Relaxed crystal structures

Ba5Re3O15Br (P63cm), relaxed in r2SCAN+rVV10:
{"group": "P6_3cm", "cell": {"a": 10.942, "c": 7.764}, "sites": [["Ba", "4b", "1/3", "2/3", 0], ["Ba", "6c", 0.2658, 0, 0.24], ["Re", "6c", 0.392, 0, 0.7936], ["O", "6c", 0.2982, 0, 0.6132], ["O", "12d", 0.1307, 0.552, 0.2545], ["O", "12d", 0.132, 0.3899, 0.9345], ["Br", "2a", 0, 0, 0.4733]]}

BaZnO2 (P3221), relaxed in r2SCAN+rVV10:
{"group": "P3_221", "cell": {"a": 5.855, "c": 6.701}, "sites": [["Ba", "3b", 0.3456, 0, "1/6"], ["Zn", "3a", 0.4147, 0, "2/3"], ["O", "6c", 0.4238, 0.2976, 0.7924]]}

Na4BaO3 (R-3m), relaxed in r2SCAN+rVV10:
{"group": "R-3m", "cell": {"a": 3.887, "c": 28.474}, "sites": [["Ba", "3a", 0, 0, 0], ["Na", "6c", 0, 0, 0.1945], ["Na", "6c", 0, 0, 0.4174], ["O", "6c", 0, 0, 0.2781], ["O", "3b", 0, 0, 0.5]]}

Na6Ba2CdO6 (P-31m), relaxed in r2SCAN+rVV10:
{"group": "P-31m", "cell": {"a": 6.555, "c": 6.222}, "sites": [["Cd", "1a", 0, 0, 0], ["Ba", "2c", "1/3", "2/3", 0], ["Na", "6k", 0.3258, 0, 0.6286], ["O", "6k", 0.3196, 0, 0.242]]}

Na10Ba2O7 (P-3m1), relaxed in r2SCAN+rVV10:
{"group": "P-3m1", "cell": {"a": 3.883, "c": 22.169}, "sites": [["Ba", "2d", "1/3", "2/3", 0.0721], ["Na", "2c", 0, 0, 0.1803], ["Na", "2d", "2/3", "1/3", 0.2506], ["Na", "2d", "1/3", "2/3", 0.322], ["Na", "2c", 0, 0, 0.3933], ["Na", "2d", "2/3", "1/3", 0.4643], ["O", "1a", 0, 0, 0], ["O", "2d", "2/3", "1/3", 0.1431], ["O", "2c", 0, 0, 0.2864], ["O", "2d", "1/3", "2/3", 0.4288]]}
